Relaxed point defects in VFePt2 (Pmmn)

Each is one defect in a periodic cell, named by the atoms that it adds and removes. Nearby atoms may have rearranged, and its site needn't be the most stable one. Unless it was free, the lattice is the bulk crystal's, which may come from another functional.

One Fe vacancy (Fe15Pt32V16, net moment 23.5 μB), relaxed in r2SCAN:
63
Lattice="8.7543 -5.4225 0 8.7543 5.4225 0 0 5.4225 9.4748" pbc="T T T"
V 9.849 -4.044 0.793
Fe 5.42 -1.356 0.798
Fe 14.278 -1.356 0.798
V 9.849 1.333 0.793
V 5.471 1.356 0.811
V 14.226 1.356 0.811
Fe 9.849 4.067 0.788
Pt 7.661 -2.694 1.48
Pt 3.28 0.005 1.524
Pt 7.661 -0.017 1.48
Pt 12.036 -0.017 1.48
Pt 3.282 2.728 1.48
Pt 7.663 2.707 1.524
Pt 12.034 2.707 1.524
Pt 7.663 5.427 1.524
Pt 9.849 -2.705 3.199
Pt 5.473 -0.001 3.217
Pt 9.849 -0.006 3.199
Pt 14.224 -0.001 3.217
Pt 5.47 2.712 3.217
Pt 9.849 2.708 3.211
Pt 14.227 2.712 3.217
Pt 9.849 5.426 3.211
V 7.673 -1.356 3.931
Fe 3.281 1.36 3.942
Fe 7.662 1.352 3.942
Fe 12.035 1.352 3.942
V 3.27 4.067 3.931
V 7.66 4.067 3.939
V 12.038 4.067 3.939
Fe 7.662 6.782 3.942
Fe 9.849 -1.356 5.54
V 5.471 1.356 5.534
V 9.849 1.352 5.52
V 14.226 1.356 5.534
Fe 5.467 4.067 5.536
Fe 9.849 4.067 5.512
Fe 14.23 4.067 5.536
V 9.849 6.782 5.52
Pt 7.652 -0.001 6.263
Pt 3.291 2.712 6.263
Pt 7.658 2.714 6.253
Pt 12.039 2.714 6.253
Pt 3.291 5.422 6.263
Pt 7.658 5.42 6.253
Pt 12.039 5.42 6.253
Pt 7.652 8.134 6.263
Pt 9.849 2.718 7.938
Pt 9.849 5.416 7.938
Pt 9.849 0 7.95
Pt 5.496 2.715 7.966
Pt 14.201 2.715 7.966
Pt 5.496 5.418 7.966
Pt 14.201 5.418 7.966
Pt 9.849 8.134 7.95
Fe 7.671 1.353 8.677
V 3.29 4.067 8.683
V 7.708 4.067 8.737
V 11.989 4.067 8.737
Fe 3.272 6.776 8.677
Fe 7.671 6.781 8.677
Fe 12.026 6.781 8.677
V 7.653 9.489 8.683
